Relaxed structures: amorphous La56Sr44 oxide

A learned potential made each cell by melting and quenching, and DFT then relaxed it at 0 K.

A cell of the glass, with its volume free (La24O55Sr19), relaxed in r2SCAN+rVV10:
98
Lattice="12.2005 0 0 0 12.2005 0 0 0 12.2005" pbc="T T T"
La 1.198 2.425 0.089
Sr 3.658 11.278 0.245
Sr 6.607 0.901 0.338
O 8.761 11.019 0.258
Sr 1.189 6.105 0.457
O 9.172 6.582 0.514
O 11.852 0.121 0.571
La 10.976 10.025 0.624
O 5.946 5.186 0.714
Sr 9.581 4.206 0.777
O 8.752 1.931 0.868
O 11.984 4.177 0.857
Sr 4.484 7.246 0.97
O 11.893 7.918 1.002
O 4.928 2.461 1.245
La 7.102 9.687 1.53
O 5.655 11.495 2.045
O 1.497 2.122 2.317
O 2.61 6.625 2.331
O 2.514 11.056 2.39
Sr 10.168 7.144 2.685
La 5.775 4.029 2.79
O 11.55 10.206 2.789
La 0.46 0.008 2.901
O 5.468 8.403 2.852
Sr 3.652 1.408 2.98
Sr 1.255 8.618 2.976
Sr 8.738 0.996 3.178
La 12.045 3.677 3.166
O 8.6 8.963 3.173
O 10.02 4.767 3.438
O 10.978 1.718 3.593
La 4.374 10.42 3.795
O 7.129 2.61 4.034
O 3.935 3.496 4.332
O 6.227 5.675 4.411
Sr 3.813 6.467 4.357
La 7.073 7.878 4.647
O 12.007 7.642 4.713
Sr 10.625 9.903 4.961
O 3.732 0.11 5.105
O 3.05 8.831 5.121
O 0.185 11.775 5.195
O 6.206 10.069 5.309
O 9.305 0.024 5.419
O 0.233 3.571 5.447
La 8.172 4.305 5.358
O 8.902 6.599 5.565
Sr 11.126 5.704 5.813
Sr 5.37 1.98 5.936
La 11.051 1.496 5.971
La 2.363 3.573 6.195
O 2.989 5.718 6.623
Sr 1.427 7.8 6.563
La 1.989 11.587 6.637
La 7.619 11.249 6.71
O 6.71 3.825 7.035
O 6.421 7.593 7.039
Sr 4.636 9.287 7.039
O 9.796 3.339 7.097
O 9.353 9.694 7.232
O 6.497 0.809 7.622
O 3.366 1.935 7.632
Sr 5.337 5.624 7.555
O 0.759 9.776 7.645
La 8.744 7.57 7.747
O 0.317 0.713 7.755
O 10.755 6.339 8.204
O 1.161 4.005 8.379
Sr 11.015 10.991 8.455
O 6.287 10.261 8.606
O 3.212 7.936 8.65
O 3.231 10.931 8.684
Sr 7.793 2.52 8.762
La 10.924 4.154 8.992
La 1.661 1.858 9.204
La 4.968 0.235 9.278
La 2.502 5.739 9.34
O 9.081 0.063 9.549
La 1.615 9.307 9.809
O 8.472 8.026 10.006
O 5.029 5.907 10.058
La 5.051 8.657 10.106
O 0.969 6.994 10.325
La 7.949 10.36 10.286
O 6.053 2.106 10.442
O 9.084 4.421 10.425
O 11.755 2.313 10.494
O 11.459 9.76 10.498
Sr 10.784 7.35 10.756
O 2.955 1.122 11.068
O 5.821 11.157 11.173
O 2.464 4.276 11.301
La 7.479 6.239 11.316
La 10.097 0.963 11.505
La 4.742 3.678 11.452
O 3.356 9.015 11.552
O 6.377 8.28 11.985

A cell of the glass, with its volume free (La24O55Sr19), relaxed in r2SCAN+rVV10:
98
Lattice="12.2802 0 0 0 12.2802 0 0 0 12.2802" pbc="T T T"
O 4.782 4.782 0.032
O 12.039 9.001 0
O 5.753 9.305 0.014
O 9.588 0.182 0.21
O 0.521 2.012 0.341
O 7.326 6.785 0.268
Sr 2.333 3.977 0.531
O 9.476 4.375 0.622
Sr 4.446 7.162 0.616
La 7.034 4.636 0.848
O 2.735 11.095 0.804
Sr 9.895 6.779 1.15
O 3.843 1.842 1.278
La 10.192 10.514 1.28
Sr 5.124 11.464 1.37
O 2.142 7.409 1.509
La 11.484 3.498 1.728
La 1.828 0.73 1.817
Sr 8.365 1.694 1.82
La 1.21 9.602 1.944
Sr 7.021 8.548 1.983
O 12.142 11.599 2.218
O 6.544 0.548 2.796
O 1.288 3.79 2.759
O 5.292 6.833 2.786
O 8.816 9.99 3.047
O 7.346 3.751 3.057
O 10.943 5.281 3.19
O 8.411 6.816 3.17
Sr 0.828 6.204 3.27
O 11.677 8.473 3.345
O 5.345 9.939 3.287
O 10.32 2.347 3.423
Sr 4.988 2.273 3.464
O 2.738 1.077 4.046
Sr 3.849 8.216 4.087
O 2.116 9.956 4.071
La 6.5 5.817 4.299
Sr 10.814 0.023 4.441
La 9.314 4.227 4.364
La 7.036 11.12 4.365
La 9.527 8.173 4.631
Sr 1.02 2.583 4.856
O 5.414 3.972 5.317
O 8.731 0.058 5.545
O 1.807 6.864 5.458
La 0.478 8.962 5.496
La 3.251 11.644 5.469
O 5.009 7.038 5.936
O 5.46 12.159 5.864
O 7.914 9.473 5.963
O 7.991 6.474 6.127
O 12.018 1.104 6.199
O 11.173 10.543 6.213
Sr 7.216 1.612 6.311
La 3.572 5.132 6.309
O 11.009 7.271 6.421
O 8.757 3.494 6.544
O 1.491 3.941 6.717
O 1.908 10.107 6.951
La 6.448 8.242 7.313
La 9.148 10.953 7.445
Sr 6.756 4.564 7.472
La 0.521 6.01 7.515
O 2.878 0.484 7.605
La 0.464 11.843 7.728
Sr 10.667 2.529 7.795
La 9.414 6.604 8.009
O 4.597 3.783 8.123
O 7.641 0.327 8.309
O 2.739 6.067 8.26
Sr 2.847 8.416 8.415
Sr 5.252 11.957 8.359
La 2.41 2.575 8.515
O 10.994 4.857 8.464
O 5.042 9.561 8.679
O 8.745 8.878 8.77
O 6.75 6.509 8.959
O 0.393 1.484 9.146
O 0.362 7.809 9.323
O 10.964 11.257 9.372
Sr 4.341 5.418 9.914
O 10.009 2.324 10.196
La 10.764 9.027 10.227
O 9.746 6.705 10.456
O 2.973 3.339 10.57
Sr 8.02 0.82 10.656
O 5.296 0.067 10.82
La 10.568 4.575 10.809
O 3.251 7.753 10.812
La 7.381 8.155 10.79
La 11.51 0.832 11.024
Sr 4.05 10.169 10.992
La 4.806 2.193 11.537
La 1.14 7.221 11.523
O 7.018 2.503 12.119
O 9.128 9.09 12.083
O 0.08 5.237 12.26

A cell of the glass, with its volume free (La24O55Sr19), relaxed in r2SCAN+rVV10:
98
Lattice="12.1711 0 0 0 12.1711 0 0 0 12.1711" pbc="T T T"
O 9.119 5.589 0.137
O 2.691 3.316 0.277
Sr 10.237 9.616 0.302
Sr 1.23 7.264 0.389
O 8.411 2.148 0.604
Sr 7.486 7.298 0.613
O 2.597 9.277 0.634
O 11.396 2.033 0.716
O 12.15 4.971 0.732
O 5.593 5.898 1.045
O 5.346 2.452 1.446
O 2.064 0.589 1.573
O 11.448 11.263 1.57
La 4.371 8.325 1.784
Sr 7.406 3.949 1.972
La 4.036 4.499 1.994
La 10.579 6.299 1.976
O 9.097 8.226 2.072
La 6.32 0.446 2.227
Sr 0.863 2.959 2.183
La 9.975 0.936 2.27
O 2.843 6.529 2.266
La 1.475 10.63 2.284
O 12.157 8.26 2.493
O 5.768 10.189 2.57
O 9.193 5.056 3.161
Sr 7.752 9.428 3.631
O 11.3 1.94 3.717
O 7.667 1.964 3.686
O 3.001 9.243 3.75
O 2.893 3.207 3.827
O 9.095 11.417 3.759
O 5.877 4.814 3.94
O 4.868 0.481 3.99
La 1.516 7.256 4.125
La 10.927 9.637 4.061
O 0.715 11.217 4.458
Sr 2.498 0.853 4.577
Sr 7.823 6.319 4.644
La 5.455 2.745 4.799
O 0.023 5.282 4.79
Sr 10.188 3.727 4.868
La 4.839 10.321 4.86
O 6.117 8.241 5.075
O 9.317 8.31 5.16
O 0.117 8.514 5.528
La 8.184 0.563 5.647
La 1.928 4.118 5.762
Sr 11.54 0.514 5.865
Sr 4.904 6.313 5.967
O 2.581 6.521 6.089
O 6.651 11.068 6.2
O 4.241 3.924 6.361
O 8.931 5.221 6.428
Sr 10.774 6.861 6.412
O 1.115 2.099 6.46
Sr 1.638 10.084 6.546
O 3.516 11.708 6.572
O 6.49 1.987 6.876
O 9.816 2.071 6.887
O 9.513 11.304 6.959
Sr 8.228 9.294 7.105
Sr 8.058 3.599 7.924
O 0.212 11.6 7.872
La 5.431 0.01 7.977
Sr 11.656 3.274 8.182
O 10.082 8.107 8.313
O 4.512 6.174 8.418
La 2.311 6.678 8.446
Sr 1.946 0.872 8.537
O 1.941 4.268 8.478
La 4.43 3.695 8.583
O 1.905 8.946 8.815
La 9.772 0.351 8.918
Sr 11.739 9.659 9.155
O 5.162 10.277 9.301
O 7.476 12.165 9.509
O 4.372 1.597 9.625
O 9.1 2.458 9.836
O 11.221 4.931 9.85
O 6.325 4.004 9.891
O 0.274 2.088 10.088
La 9.907 6.88 10.197
La 3.264 9.711 10.528
O 10.699 11.302 10.685
O 2.629 6.24 10.786
Sr 5.093 6.225 10.797
O 2.32 11.803 10.779
La 6.972 1.941 10.91
La 1.256 4.261 10.908
La 6.738 10.306 10.914
O 8.381 8.639 11.057
O 11.516 8.066 11.22
La 10.168 3.516 11.634
La 0.228 0.333 11.715
O 5.283 8.56 11.738
O 5.85 0.022 12.106
La 3.684 1.219 12.103

A cell of the glass, with its volume free (La24O55Sr19), relaxed in r2SCAN+rVV10:
98
Lattice="12.2898 0 0 0 12.2898 0 0 0 12.2898" pbc="T T T"
O 1.02 11.741 0.111
Sr 8.079 10.661 0.252
O 10.527 10.067 0.505
O 12.19 2.164 0.627
O 6.362 4.58 0.593
O 11.761 5.882 0.724
O 0.987 8.66 0.657
Sr 7.698 2.504 0.832
O 2.984 5.299 0.846
O 3.587 10.127 0.801
Sr 4.469 0.218 0.912
O 5.898 7.583 1.225
Sr 2.172 3 1.444
O 9.215 7.508 1.498
O 9.13 0.141 1.625
O 9.578 3.687 1.872
La 1.452 6.723 1.94
La 1.428 10.475 1.973
La 4.895 5.509 2.1
O 6.75 10.144 2.212
O 6.181 1.299 2.331
La 10.398 5.663 2.574
O 2.926 1.053 2.664
Sr 10.77 1.675 2.688
La 10.62 9.611 2.736
Sr 4.53 9.28 2.846
La 7.577 8.01 2.943
O 11.835 11.591 3.254
La 7.614 11.998 3.448
O 3.584 4.003 3.497
O 0.254 5.468 3.583
O 3.3 7.29 3.614
O 0.105 8.453 3.553
O 2.871 10.622 3.895
La 4.706 1.969 4.04
O 6.261 6.388 3.962
La 1.518 0.365 4.324
O 0.131 2.267 4.306
O 8.877 9.896 4.273
O 9.325 6.652 4.584
La 1.596 4.03 4.907
O 9.059 1.044 4.982
O 5.991 0.113 5.135
Sr 1.828 8.997 5.281
Sr 7.659 4.953 5.403
La 4.467 6.419 5.547
Sr 11.63 6.777 5.532
O 2.752 1.906 5.659
Sr 10.612 11.557 5.674
O 5.878 3.212 5.785
Sr 10.707 2.745 6.006
Sr 8.315 8.491 6.218
O 0.86 11.069 6.309
O 12.148 4.615 6.518
La 7.298 1.481 6.626
Sr 4.807 10.889 6.621
O 2.93 5.081 6.684
O 3.843 8.285 6.774
O 6.707 6.389 6.993
O 0.528 8.09 7.156
O 8.729 3.202 7.341
O 11.401 0.922 7.383
La 4.11 3.097 7.498
O 6.74 9.788 7.524
O 9.794 9.867 7.455
La 1.687 0.573 7.647
O 4.18 0.547 7.903
La 11.929 10.07 8.327
La 0.735 4.356 8.641
La 2.282 7.501 8.586
Sr 5.721 7.883 8.608
O 7.692 0.486 8.697
O 2.11 2.589 8.712
Sr 7.461 4.708 8.903
La 8.194 10.549 9.133
La 9.898 1.531 9.171
O 5.599 3.216 9.192
O 1.254 11.576 9.465
O 2.344 5.563 9.68
Sr 5.429 0.923 9.925
O 11.761 2.932 9.947
O 0.471 8.646 9.952
O 3.753 8.85 9.982
O 10.23 11.57 10.014
O 5.984 6.222 10.3
O 9.144 5.217 10.765
O 7.518 8.863 10.787
Sr 1.43 1.467 10.927
Sr 4.257 4.53 10.994
La 1.952 10.008 11.075
O 9.46 1.884 11.437
O 5.991 11.383 11.456
La 5.307 9.146 11.715
O 3.582 2.026 11.822
Sr 11.216 7.939 11.793
La 10.793 3.832 11.878
La 7.555 6.409 11.89
La 10.945 12.271 12.186

A cell of the glass, with its volume free (La24O55Sr19), relaxed in r2SCAN+rVV10:
98
Lattice="12.204 0 0 0 12.204 0 0 0 12.204" pbc="T T T"
Sr 7.241 11.944 0.124
La 3.493 1.247 0.297
O 1.049 4.199 0.375
O 0.262 0.22 0.506
Sr 7.915 8.264 0.517
O 0.696 9.037 0.479
La 8.644 2.673 0.618
La 5.624 5.16 0.736
La 2.071 6.928 0.795
La 5.008 9.2 0.8
O 9.646 9.924 1.079
La 11.235 4.788 1.24
O 9.626 6.671 1.42
O 4.639 2.897 1.541
La 1.845 10.705 1.778
O 3.564 5.706 1.931
O 10.531 2.723 2.046
La 11.121 8.357 2.004
O 7.782 1.173 2.131
O 3.146 8.72 2.124
O 6.372 7.114 2.221
O 6.514 10.453 2.164
O 0.296 6.464 2.289
O 2.529 0.819 2.374
O 7.33 4.041 2.495
Sr 2.512 3.662 2.685
Sr 8.794 11.34 2.838
Sr 0.02 1.177 2.86
La 5.913 2.329 3.338
La 8.124 6.003 3.335
Sr 3.963 7.216 3.787
O 1.183 10.696 3.979
O 10.414 0.351 4.135
La 9.23 2.261 4.123
O 0.564 3.162 4.281
O 10.743 7.996 4.262
O 3.91 2.864 4.545
La 6.112 10.509 4.549
O 9.693 4.564 4.609
Sr 12.007 5.567 4.591
O 7.529 0.248 4.808
Sr 2.639 0.662 4.793
O 1.909 6.861 5.163
La 0.59 8.92 5.304
O 4.747 8.861 5.304
O 6.618 3.282 5.602
O 7.727 6.418 5.644
O 4.621 11.869 5.663
O 7.844 9.625 6.164
Sr 9.419 11.608 6.165
La 9.487 7.926 6.25
La 4.255 3.9 6.522
Sr 12.118 2.69 6.581
La 8.339 4.313 6.649
O 1.186 0.652 6.745
O 9.565 2.143 6.668
O 11.063 9.698 6.708
Sr 6.306 1.055 6.754
Sr 6.064 7.719 6.801
O 11.683 6.604 6.917
Sr 3.592 10.118 7.057
La 2.028 6.458 7.408
O 4.383 6.063 7.452
O 1.526 8.874 7.54
O 2.02 3.906 7.695
O 4.543 2.202 8.045
La 12.165 11.291 8.124
O 5.31 9.234 8.537
La 2.376 1.456 8.602
O 9.885 11.466 8.644
O 9.154 7.569 8.708
O 7.159 0.215 8.84
O 7.792 3.653 8.79
La 11.525 7.799 8.902
Sr 7.85 9.93 8.939
La 9.204 1.388 9.115
O 2.667 11.344 9.106
O 11.883 1.397 9.211
O 1.273 6.867 9.806
Sr 5.067 7.031 9.87
O 12.101 9.816 9.923
Sr 5.09 11.295 9.907
La 5.817 2.953 10.017
Sr 2.168 4.581 10.386
Sr 8.567 5.413 10.394
La 2.101 9.445 10.479
O 2.177 2.163 10.769
O 4.479 4.721 10.758
O 5.475 1.047 11.33
O 6.679 9.934 11.258
O 9.388 0.865 11.442
La 12.063 2.096 11.414
O 10.347 3.942 11.433
O 6.794 6.683 11.404
O 3.628 7.96 11.489
O 7.167 3.85 11.629
Sr 10.852 11.04 11.578
O 3.528 10.906 12.188

A cell of the glass, with its volume free (La24O55Sr19), relaxed in r2SCAN+rVV10:
98
Lattice="12.1766 0 0 0 12.1766 0 0 0 12.1766" pbc="T T T"
La 8.679 2.037 0.076
O 1.777 6.659 0.073
O 7.011 7.492 0.238
O 4.165 1.142 0.399
O 4.35 10.021 0.412
La 11.499 11.814 0.462
O 1.27 10.47 0.817
O 1.095 1.52 0.908
O 10.035 3.852 1.035
La 8.45 5.677 1.061
Sr 5.666 3.175 1.338
Sr 5.69 11.775 1.351
O 11.097 7.481 1.466
O 9.837 10.481 1.492
La 2.991 5.4 1.682
O 10.153 1.097 1.86
O 7.292 1.371 1.942
Sr 2.907 9.277 2.171
O 0.878 4.675 2.315
La 11.761 2.709 2.359
La 2.844 1.246 2.454
O 7.202 4.746 2.784
O 3.834 3.4 3.026
La 8.782 11.855 3.096
La 0.21 6.693 3.275
O 2.905 7.012 3.255
O 3.663 11.362 3.317
Sr 10.777 9.375 3.363
Sr 8.526 2.872 3.668
O 1.194 1.48 4.05
O 0.823 8.953 4.126
O 10.807 3.116 4.475
O 10.418 7.101 4.483
O 8.379 9.723 4.454
O 10.626 11.572 4.613
Sr 5.832 4.43 4.801
La 8.095 7.454 4.802
Sr 1.963 3.808 4.927
La 2.061 10.826 5.125
O 7.988 0.679 5.161
Sr 3.729 7.091 5.483
O 6.127 6.706 5.609
La 11.718 1.276 5.765
O 7.985 3.817 5.79
O 0.59 5.743 5.775
Sr 10.152 4.973 6.004
O 3.797 4.72 6.146
La 5.958 11.677 6.144
La 0.177 7.959 6.444
La 9.322 10.82 6.436
O 2.329 8.808 6.587
O 3.762 11.518 6.623
O 0.935 11.818 6.765
O 5.723 9.42 6.905
O 1.084 2.702 7.036
O 8.821 7.099 7
La 8.205 2.024 7.241
O 5.785 1.821 7.328
O 10.855 9.474 7.412
O 10.302 0.502 7.714
Sr 2.628 1.055 7.864
La 6.711 7.537 7.947
O 7.46 11.813 7.892
O 10.446 3.765 8.117
La 4.716 3.959 8.087
La 0.741 4.723 8.177
La 3.771 9.695 8.205
O 0.313 6.994 8.655
Sr 0.163 10.75 8.847
O 6.448 5.306 8.881
Sr 10.099 7.833 9.084
O 2.861 4.79 9.245
La 11.386 1.935 9.4
O 4.04 2.162 9.575
O 4.844 7.887 9.592
La 5.978 0.843 9.704
O 8.062 2.116 9.743
Sr 8.611 4.567 9.674
O 7.933 8.916 9.679
O 4.579 11.169 9.797
Sr 8.921 11.31 9.845
O 1.244 0.639 9.914
Sr 2.51 7.081 9.994
O 2.006 9.598 10.004
O 0.389 3.711 10.397
O 10.853 9.911 10.731
O 10.309 0.822 11.082
La 2.556 2.92 11.079
Sr 5.668 5.847 11.074
O 9.741 6.315 11.063
La 6.025 9.369 11.084
La 2.795 11.419 11.369
O 7.07 11.585 11.455
O 7.369 4.179 11.924
Sr 0.399 8.615 11.853
Sr 11.728 5.342 12.042
O 4.102 4.384 12.118
Sr 9.249 8.658 12.152
